Relaxed structures: amorphous Si61B28Al11 oxide

A learned potential made each cell by melting and quenching, and DFT then relaxed it at 0 K.

A cell of the glass, with its volume free (Al4B10O65Si22), relaxed in r2SCAN+rVV10:
101
Lattice="11.4366 0 0 0 11.4366 0 0 0 11.4366" pbc="T T T"
O 3.304 1.899 0.001
Si 0.781 10.567 0.021
O 1.389 9.106 0.301
B 8.133 6.607 0.456
O 0.879 2.794 0.568
Al 7.72 3.78 0.675
O 2.982 4.369 0.804
Si 2.138 7.76 0.812
Si 11.179 1.75 0.994
Si 2.451 2.844 1.018
O 5.25 9.899 1.034
O 8.82 7.567 1.141
O 0.516 0.238 1.341
O 7.989 5.5 1.409
O 1.011 6.796 1.496
O 3.297 8.253 1.837
O 2.91 10.849 1.808
O 7.84 2.59 1.898
Si 4.004 9.711 2.046
O 10.434 2.165 2.346
O 2.459 2.159 2.482
Si 8.81 6.565 2.476
Al 1.992 0.512 2.734
O 10.288 6.074 2.87
Si 0.209 6.973 2.866
Si 8.93 2.245 3.011
O 11.346 8.57 3.229
O 4.568 9.865 3.529
O 7.911 7.108 3.644
O 8.715 0.785 3.666
O 8.852 3.454 4.088
O 1.165 6.957 4.201
B 0.842 8.334 4.274
O 8.537 9.612 4.301
O 1.952 0.108 4.464
Si 8.182 11.15 4.728
Si 7.808 8.251 4.827
Si 5.487 10.003 4.818
O 6.555 11.213 4.752
O 6.239 8.591 5.042
O 1.428 9.232 5.043
B 9.589 3.899 5.162
O 10.792 3.293 5.394
B 1.141 10.58 5.369
O 11.238 10.961 5.548
O 9.126 4.912 5.912
Al 2.696 0.905 5.966
O 4.448 10.315 6.028
O 1.554 2.146 6.145
O 8.438 7.667 6.146
O 8.795 0.026 6.199
O 4.158 1.613 6.592
Al 9.479 6.403 6.616
O 11.072 7.039 6.617
Si 0.178 2.716 6.659
O 1.927 10.837 6.707
Si 10.315 0.041 6.78
O 10.7 1.526 7.31
B 4.6 9.911 7.327
B 2.223 9.726 7.506
O 3.152 3.885 7.674
O 0.463 3.885 7.771
O 1.872 6.169 7.779
Si 0.712 7.281 7.767
O 1.305 8.78 7.762
Si 3.939 2.485 7.929
O 5.832 9.718 7.851
O 3.474 9.624 8.05
O 10.44 10.496 8.077
Si 1.834 4.611 8.253
O 9.038 6.428 8.487
O 6.62 7.613 8.491
O 5.257 2.866 8.814
O 6.758 4.991 8.807
O 2.996 1.519 8.864
B 6.178 8.85 8.86
Si 7.452 6.392 9.086
B 9.932 7.415 9.09
O 11.251 7.162 9.163
O 9.331 8.55 9.462
Si 9.805 10.122 9.505
Si 5.691 4.133 9.739
O 8.43 10.9 9.714
O 1.873 4.628 9.88
O 8.146 1.792 10.109
O 4.428 5.117 10.053
O 6.075 9.185 10.165
B 7.76 0.493 10.288
Si 3.083 0.788 10.291
O 4.253 11.122 10.33
O 1.68 11.428 10.45
O 7.661 6.566 10.677
B 9.22 2.364 10.75
Si 3.027 5.234 10.847
O 10.796 10.294 10.76
Si 5.561 10.479 11.005
O 6.667 0.219 11.05
O 9.175 3.655 11.135
O 2.789 6.825 11.112
O 10.213 1.487 11.172
O 6.309 3.801 11.165

A cell of the glass, with its volume free (Al4B10O65Si22), relaxed in r2SCAN+rVV10:
101
Lattice="10.9327 0 0 0 10.9327 0 0 0 10.9327" pbc="T T T"
O 2.485 8.885 0.01
O 8.322 0.818 0.241
Al 1.046 1.428 0.303
Si 6.967 1.675 0.373
O 0.227 2.84 0.828
O 9.893 5.163 0.76
O 2.88 4.633 0.947
O 0.482 7.306 0.852
O 7.309 3.084 1.101
B 6.134 6.688 1.089
O 10.081 10.04 1.181
O 5.922 0.883 1.329
O 5.839 5.408 1.285
Si 1.867 8.066 1.256
Si 10.666 6.173 1.739
O 2.915 7.027 1.933
O 1.18 0.632 1.997
Si 6.522 4.111 2.028
O 6.954 7.402 2.155
Si 2.518 5.476 2.282
O 1.391 9.08 2.433
O 5.763 9.47 2.414
Si 0.233 10.181 2.353
O 3.705 0.057 2.493
B 6.931 8.878 2.549
Si 5.327 0.134 2.639
O 0.912 5.454 2.606
O 9.528 6.793 2.735
O 5.307 3.377 2.762
O 7.693 4.871 2.85
O 8.085 9.346 3.044
Si 2.468 0.875 3.089
Si 8.023 6.4 3.125
O 8.523 0.834 3.176
O 2.84 2.424 3.236
B 8.894 10.461 3.302
O 3.363 4.923 3.544
O 10.213 10.189 3.648
Si 4.019 3.445 3.767
O 5.692 0.656 4.106
O 10.105 2.881 4.319
O 1.776 0.252 4.388
Si 8.777 1.891 4.444
O 7.567 6.721 4.618
O 7.431 2.718 4.714
O 4.57 3.007 5.205
Al 5.969 1.945 5.287
Si 10.573 3.9 5.515
O 1.06 4.719 5.492
O 9.435 5.039 5.562
O 8.99 0.868 5.662
Si 8.523 6.32 5.877
O 0.699 9.238 5.856
Si 1.505 10.641 5.889
O 9.414 7.661 5.973
B 1.469 5.613 6.459
O 2.964 10.407 6.51
Si 10.812 8.098 6.641
O 0.702 0.824 6.716
O 0.751 6.751 6.774
O 3.45 7.786 6.817
O 10.747 3.018 6.873
O 5.4 9.541 6.856
O 6.492 1.43 7.071
O 7.611 5.964 7.141
Al 8.257 0.837 7.178
O 2.618 5.386 7.18
Si 3.874 9.301 7.233
B 0.759 2.081 7.261
O 8.301 9.997 7.581
O 8.122 3.806 7.941
Si 3.35 6.618 7.944
O 10.359 8.741 8.073
Al 6.608 9.509 8.079
O 1.702 2.429 8.158
B 7.637 5.047 8.172
O 4.242 1.776 8.376
O 8.931 1.666 8.513
B 9.266 9.434 8.471
Si 5.763 1.32 8.629
O 4.808 6.285 8.558
B 8.945 3.001 8.711
O 6.901 7.979 8.709
O 3.524 9.381 8.859
O 6.104 10.776 9.124
Si 2.966 2.383 9.17
O 2.531 7.235 9.236
Si 6.14 6.757 9.347
O 7.1 5.433 9.376
O 9.729 3.623 9.624
O 3.289 3.908 9.674
B 2.842 8.51 9.668
O 9.04 9.647 9.785
O 6.366 2.194 9.871
O 10.902 0.559 10.219
O 1.129 4.719 10.237
O 2.585 1.565 10.5
B 2.428 4.446 10.599
Si 10.691 4.037 10.822
Si 9.568 10.817 10.76
O 5.857 7.323 10.891

A cell of the glass, with its volume free (Al4B10O65Si22), relaxed in r2SCAN+rVV10:
101
Lattice="11.2113 0 0 0 11.2113 0 0 0 11.2113" pbc="T T T"
O 10.099 6.692 0.048
O 6.01 9.522 0.005
O 6.526 3.929 0.094
B 0.657 3.244 0.152
O 3.416 7.671 0.4
O 8.793 4.45 0.521
Si 10.23 5.188 0.596
B 5.212 10.438 0.578
Si 3.154 6.006 0.695
O 5.558 0.5 0.896
O 3.888 10.027 0.981
O 10.594 9.07 1.166
O 0.148 2.741 1.315
O 4.467 5.326 1.3
B 3.815 8.61 1.298
Si 5.665 4.256 1.423
O 1.855 5.968 1.61
O 4.987 2.854 1.901
O 1.702 1.152 2.122
O 10.858 5.267 2.118
Si 5.35 1.337 2.284
Al 2.711 11.019 2.299
B 0.741 2.054 2.351
O 1.692 9.641 2.404
O 6.679 4.885 2.499
B 0.932 5.482 2.508
O 4.299 8.308 2.506
Si 0.117 9.296 2.577
O 4.113 0.55 3.144
O 0.022 7.89 3.395
O 10.497 10.395 3.429
O 6.429 1.208 3.457
O 0.288 2.421 3.602
O 1.41 5.204 3.766
Si 7.151 4.903 4.023
Si 4.322 8.03 4.095
O 8.445 3.953 4.243
O 3.783 6.514 4.286
O 7.549 6.374 4.511
O 5.828 8.228 4.602
Al 5.234 0.867 4.726
B 10.34 10.957 4.666
Si 2.385 5.934 4.852
O 3.432 9.13 4.888
O 5.951 4.364 4.981
Si 0.057 7.539 4.961
Si 0.142 2.033 5.153
O 0.229 0.413 5.258
O 10.318 6.255 5.256
O 9.15 11.058 5.304
O 1.563 7.204 5.418
Si 6.985 7.515 5.48
O 4.896 2.329 5.572
B 5.972 3.131 5.597
O 9.882 2.4 5.773
Si 8.609 3.385 5.758
O 5.191 10.797 5.824
O 8.176 8.516 5.854
O 10.767 8.754 5.904
O 7.19 2.67 6.126
O 1.191 2.785 6.106
O 2.631 4.94 6.085
Si 3.991 9.843 6.262
O 8.868 4.626 6.786
Si 10.047 5.73 6.778
Si 1.515 4.13 6.94
O 6.398 7.004 6.908
Si 9.452 8.544 6.864
Al 9.07 0.13 6.997
O 2.762 10.602 7
O 0.202 5.021 7.266
O 4.533 8.759 7.315
O 9.62 7.08 7.606
O 9.344 9.84 7.798
O 8.589 1.331 8.087
Si 5.677 7.897 8.064
O 2.182 3.842 8.361
Si 2.662 11.071 8.548
O 1.903 1.283 8.626
O 6.746 8.871 8.822
O 1.887 7.741 8.902
O 6.131 1.538 9.039
O 4.195 0.125 9.124
O 4.876 6.965 9.082
B 4.812 1.374 9.246
Si 7.684 1.347 9.417
Si 2.464 2.624 9.355
Al 3.221 6.85 9.425
B 1.204 8.799 9.4
O 1.828 10.035 9.453
O 4.062 2.468 9.573
O 11.136 8.692 9.874
O 7.786 11.091 10.111
Si 7.324 9.551 10.18
O 8.223 2.53 10.404
O 2.888 5.507 10.425
O 8.566 8.697 10.734
O 1.77 2.718 10.798
O 0.055 4.359 10.849
Si 10.105 8.289 11.047
B 7.869 3.638 11.134

A cell of the glass, with its volume free (Al4B10O65Si22), relaxed in r2SCAN+rVV10:
101
Lattice="10.942 0 0 0 10.942 0 0 0 10.942" pbc="T T T"
O 2.403 0.726 0.081
O 9.28 3.74 0.377
O 6.872 4.717 0.431
O 8.618 8.916 0.612
O 4.293 5.016 0.672
O 8.918 6.344 0.656
O 2.293 7.894 0.758
Si 9.688 7.735 0.859
O 6.691 10.258 0.865
O 2.966 2.847 0.991
Si 10.279 0.517 1.147
B 8.03 10.057 1.092
B 2.666 1.531 1.156
O 10.797 2.009 1.476
O 8.762 0.144 1.591
Si 10.135 3.468 1.709
Si 3.707 4.03 1.814
O 0.37 4.615 1.757
O 0.347 10.558 2.033
O 2.651 0.976 2.395
Al 2.553 8.015 2.444
O 10.012 7.834 2.459
O 4.899 3.496 2.735
O 2.706 4.79 2.856
O 4.115 7.364 2.892
O 9.292 3.485 3.053
Si 1.153 5.142 3.077
O 1.167 6.846 3.078
Si 1.578 10.902 3.05
B 10.83 7.429 3.423
O 2.193 9.456 3.378
O 6.304 1.542 3.535
O 8.922 0.84 4.067
Si 5.208 2.624 4.062
O 6.083 5.914 4.209
Si 4.813 6.877 4.207
O 6.986 10.063 4.187
O 1.042 0.952 4.324
Si 7.373 0.702 4.395
O 0.374 4.701 4.389
Al 9.736 3.982 4.642
O 3.888 2.011 4.721
O 10.541 7.484 4.729
O 8.168 7.834 5.02
Al 10.318 0.873 5.051
O 6 3.56 5.162
O 5.445 8.233 5.162
O 8.377 4.861 5.253
Si 6.996 8.922 5.287
Si 6.789 4.961 5.381
O 3.73 6.645 5.434
B 9.465 7.856 5.5
Al 2.394 1.829 5.561
O 9.952 2.508 5.788
O 7.059 1.077 5.956
O 10.305 10.452 6.062
O 1.936 3.31 6.362
Si 4.187 7.893 6.382
O 3.151 9.055 6.528
O 2.2 0.521 6.646
O 6.416 5.571 6.85
O 9.785 8.278 6.752
B 10.624 9.404 6.838
O 7.053 9.476 6.774
B 6.713 2.027 6.871
B 2.422 4.218 7.235
Si 9.301 2.712 7.307
O 7.694 2.882 7.329
Si 2.244 10.092 7.42
O 5.48 2.034 7.451
O 3.766 4.152 7.645
O 0.804 9.358 7.621
O 10.014 4.076 7.744
O 4.972 7.567 7.703
O 1.682 5.253 7.788
Si 6.189 6.552 8.111
O 9.676 1.446 8.23
Si 7.52 9.081 8.275
Si 4.492 2.918 8.388
O 7.517 7.466 8.362
B 9.749 5.015 8.689
O 8.891 9.87 8.661
B 1.13 5.959 8.816
O 3.297 1.935 8.858
O 2.941 10.249 8.881
O 10.72 5.854 9.107
Si 9.115 0.401 9.331
O 8.504 5.057 9.279
O 6.351 9.614 9.252
O 5.644 5.963 9.484
O 1.834 6.808 9.639
Si 3.381 0.594 9.744
O 5.295 3.418 9.7
O 7.631 0.843 9.884
O 4.899 0.528 10.321
Si 6.356 10.821 10.325
O 10.256 0.299 10.477
Si 5.49 4.775 10.549
B 1.406 7.528 10.755
Si 8.376 5.006 10.9
O 0.06 7.868 10.904

A cell of the glass, with its volume free (Al4B10O65Si22), relaxed in r2SCAN+rVV10:
101
Lattice="11.3846 0 0 0 11.3846 0 0 0 11.3846" pbc="T T T"
O 1.764 7.083 0.024
O 6.911 2.343 0.122
O 8.87 4.083 0.13
Si 0.155 7.282 0.114
O 10.798 5.858 0.198
Si 10.472 4.301 0.26
O 0.507 0.702 0.547
O 4.247 6.245 0.618
Si 4.92 4.802 0.789
O 3.635 8.791 0.857
Si 7.586 3.595 0.951
O 6.528 4.815 0.989
Si 3.044 7.299 0.98
Si 3.544 10.395 1.047
O 5.035 11.035 1.212
B 10.832 0.338 1.326
O 11.14 8.164 1.408
O 10.421 10.43 1.401
O 10.929 3.704 1.684
O 7.701 0.22 1.968
O 10.279 1.39 2.03
B 11.134 9.402 1.977
B 11.141 2.482 2.212
O 4.332 4.134 2.191
O 7.878 2.944 2.392
O 2.445 6.984 2.433
O 2.694 10.75 2.373
Si 6.158 11.105 2.373
Si 7.604 1.482 3.041
O 0.841 2.326 3.009
O 0.445 9.652 3.124
O 6.217 9.685 3.114
O 6.011 1.094 3.341
B 4.908 4.242 3.395
B 2.755 6.383 3.611
Si 1.845 10.275 3.685
O 6.156 4.591 3.795
O 2.018 5.212 3.912
O 8.459 1.462 4.407
O 3.749 6.788 4.404
O 1.499 0.247 4.534
Si 0.988 1.749 4.505
O 7.264 7.641 4.627
Si 6.614 9.105 4.593
O 2.599 9.271 4.608
O 4.212 4.022 4.673
Si 2.573 4.269 5.082
O 1.986 2.788 5.236
O 7.785 10.13 5.155
O 10.938 1.893 5.256
Si 5.762 4.521 5.415
Al 3.78 8.278 5.376
O 5.303 9.105 5.496
Si 9.498 1.286 5.601
B 8.946 9.993 5.829
O 6.304 3.232 6.131
O 9.645 11.161 6.142
O 5.798 5.853 6.236
Al 7.235 6.89 6.18
O 9.428 8.737 6.159
O 8.499 5.715 6.408
O 2.569 4.983 6.493
O 8.979 2.46 6.775
B 9.711 5.719 6.944
O 3.266 7.847 6.939
B 10.367 8.209 7.019
O 7.01 0.628 7.219
O 10.484 6.842 7.191
Al 7.167 2.337 7.251
B 10.082 3.173 7.444
O 10.276 4.497 7.375
O 11.155 9.049 7.741
O 7.103 7.767 7.754
Si 2.753 4.773 8.073
O 10.878 2.35 8.157
O 4.189 3.999 8.251
O 8.091 9.893 8.445
Si 3.197 7.686 8.497
O 1.6 3.834 8.619
Si 7.446 11.337 8.605
B 7.594 8.645 8.759
O 2.715 6.15 8.857
O 6.428 2.845 8.974
O 2.08 8.694 9.092
Si 0.525 9.041 9.172
Si 0.614 2.784 9.273
Al 6.106 7.143 9.251
O 4.58 7.878 9.282
O 8.366 1.187 9.354
Si 5.33 4.119 9.367
O 6.207 5.433 9.366
O 6.237 0.234 9.748
O 1.5 1.517 9.711
O 0.469 10.517 9.835
O 7.318 8.199 9.987
Si 6.967 1.656 10.095
O 11.096 8.014 10.13
O 11.199 3.459 10.491
Si 1.354 0.204 10.642
O 4.652 3.885 10.843
O 2.796 11.057 11.146

A cell of the glass, with its volume free (Al4B10O65Si22), relaxed in r2SCAN+rVV10:
101
Lattice="11.0244 0 0 0 11.0244 0 0 0 11.0244" pbc="T T T"
O 8.377 7.574 0.082
O 4.743 9.963 0.056
Si 7.529 6.205 0.293
O 0.434 7.126 0.333
O 3.72 7.597 0.481
O 10.378 11.021 0.734
Si 3.214 6.122 0.864
Si 4.51 3.429 1.084
Si 4.521 8.789 1.182
O 4.304 5.02 1.333
O 5.958 2.926 1.644
O 3.375 2.564 1.894
O 7.333 5.966 1.875
Si 0.875 7.289 1.903
O 5.722 7.959 1.926
B 10.572 0.309 2.052
O 2.153 6.269 2.079
O 1.476 8.783 2.261
O 3.736 9.494 2.421
O 0.162 1.437 2.475
B 6.216 1.973 2.589
Si 6.377 6.802 2.894
O 10.765 6.942 2.928
O 10.061 10.39 2.948
B 2.529 9.253 2.986
O 5.23 1.173 3.129
O 7.488 1.881 3.092
Si 3.831 1.999 3.356
O 5.55 5.673 3.769
O 7.151 7.691 4.003
O 2.678 1.115 4.059
Al 0.213 1.857 4.146
O 4.32 3.282 4.202
B 10.586 10.036 4.151
O 9.674 2.787 4.295
O 2.397 9.552 4.342
Si 8.138 2.125 4.523
O 9.358 5.659 4.614
Al 10.376 7.126 4.604
Si 4.594 4.78 4.74
O 3.141 5.519 4.71
O 0.397 0.101 4.764
O 10.374 8.908 4.794
Si 2.079 10.967 5.057
Si 9.194 4.241 5.244
O 7.706 3.502 5.318
O 8.262 0.782 5.38
O 0.989 2.676 5.44
Si 6.761 7.941 5.55
O 0.921 6.907 5.652
O 5.174 7.756 5.761
Si 2.277 6.006 5.964
O 7.395 9.38 5.969
O 5.099 4.515 6.272
O 7.503 6.803 6.429
Si 8.13 10.682 6.55
O 2.406 0.14 6.581
O 10.097 4.106 6.561
B 4.136 7.994 6.646
Si 0.612 3.561 6.723
O 1.68 4.77 6.8
O 9.756 7.342 6.843
O 3.178 6.999 6.852
O 9.616 10.421 7.153
B 8.483 7.205 7.296
Al 0.405 7.564 7.278
O 4.007 9.147 7.276
O 0.895 9.263 7.605
O 7.281 0.241 7.776
Si 5.162 3.876 7.765
O 5.24 2.245 7.922
Al 2.643 10.016 7.898
O 0.563 2.83 8.149
Si 10.654 10.025 8.327
O 3.744 4.205 8.507
O 6.444 4.519 8.527
O 8.053 7.521 8.551
O 0.904 6.864 8.721
B 5.246 1.346 8.972
O 4.236 0.426 9.125
O 0.228 0.209 9.197
Si 7.488 0.271 9.392
O 9.952 9.028 9.396
O 2.779 9.795 9.645
Si 0.687 3.305 9.696
B 3.442 3.576 9.677
B 6.82 5.129 9.665
O 8.867 0.942 9.827
Si 8.472 8.484 9.778
O 6.299 1.234 9.863
O 7.476 9.755 9.921
O 0.135 4.783 10.001
B 3.931 10.373 10.019
O 2.243 3.101 10.063
Si 0.959 6.176 10.136
Si 10.364 0.866 10.408
O 8.025 4.929 10.372
O 6.143 6.146 10.369
O 4.503 3.235 10.51
O 2.469 5.672 10.533
O 10.887 2.341 10.67
